Relaxed structures: In0.9375Ga0.0625As/InP on AlAs0.375Sb0.625(001)

Each layer is strained to the substrate's lattice, and an alloy is one quasirandom cell.

Bulk InP, strained in its (001) plane (InP), relaxed in r2SCAN+rVV10:
{"group": "I-4m2", "cell": {"a": 4.226, "c": 5.778}, "sites": [["In", "2a", 0, 0, 0], ["P", "2d", 0, 0.5, 0.75]]}

A superlattice of the two layers (24 As, 1 Ga, 47 In and 24 P atoms), relaxed in r2SCAN:
96
Lattice="8.4527 0 0 0 8.4527 0 0 0 35.789" pbc="T T T"
In 0.003 0.003 0.766
In 4.223 0.003 0.766
In 0.003 4.224 0.766
In 4.223 4.224 0.766
As 2.113 0.013 2.321
As 6.34 0.005 2.305
As 2.113 4.213 2.321
As 6.34 4.221 2.305
In 2.113 6.34 3.846
In 6.34 6.34 3.839
In 2.113 2.113 3.894
In 6.34 2.113 3.858
As 4.247 2.113 5.432
As 8.432 2.113 5.432
As 4.23 6.34 5.385
As 8.449 6.34 5.385
In 4.252 4.248 6.958
In 8.427 4.248 6.958
In 4.252 8.431 6.958
In 8.427 8.431 6.958
As 2.113 0 8.461
As 2.113 4.227 8.461
As 6.34 4.326 8.556
As 6.34 8.353 8.556
In 2.113 2.113 9.998
In 6.34 2.113 9.998
In 2.113 6.34 9.998
Ga 6.34 6.34 9.999
As 4.326 6.34 11.44
As 8.353 6.34 11.44
As -0.001 2.113 11.535
As 4.227 2.113 11.535
In 4.248 4.252 13.038
In 8.431 4.252 13.038
In 4.248 8.427 13.038
In 8.431 8.427 13.038
As 2.113 4.248 14.564
As 6.34 4.231 14.611
As 2.113 8.431 14.564
As 6.34 8.448 14.611
In 2.113 2.113 16.101
In 6.34 2.113 16.147
In 2.113 6.34 16.14
In 6.34 6.34 16.158
As 0.013 2.113 17.674
As 4.213 2.113 17.674
As 0.005 6.34 17.692
As 4.221 6.34 17.692
In 0.004 0.004 19.23
In 4.222 0.004 19.23
In 0.004 4.222 19.23
In 4.222 4.222 19.23
P 2.113 0.002 20.681
P 6.34 0.003 20.672
P 2.113 4.225 20.681
P 6.34 4.223 20.672
In 2.113 2.113 22.126
In 6.34 2.113 22.121
In 2.113 6.34 22.123
In 6.34 6.34 22.116
P 4.228 2.113 23.566
P 8.451 2.113 23.566
P 4.228 6.34 23.563
P 8.451 6.34 23.563
In -0.001 0 25.007
In 4.227 0 25.007
In -0.001 4.227 25.007
In 4.227 4.227 25.007
P 2.113 0 26.449
P 2.113 4.227 26.449
P 6.34 0 26.451
P 6.34 4.227 26.451
In 2.113 2.113 27.892
In 6.34 2.113 27.892
In 2.113 6.34 27.892
In 6.34 6.34 27.893
P 0 2.113 29.335
P 4.226 2.113 29.335
P 0 6.34 29.335
P 4.226 6.34 29.335
In 0 0 30.777
In 4.227 0 30.777
In 0 4.227 30.777
In 4.227 4.227 30.777
P 2.113 0 32.22
P 6.34 -0.001 32.222
P 2.113 4.227 32.22
P 6.34 4.227 32.222
In 2.113 2.113 33.661
In 6.34 2.113 33.664
In 2.113 6.34 33.661
In 6.34 6.34 33.665
P 0.001 2.113 35.105
P 4.225 2.113 35.105
P 0.003 6.34 35.111
P 4.224 6.34 35.111
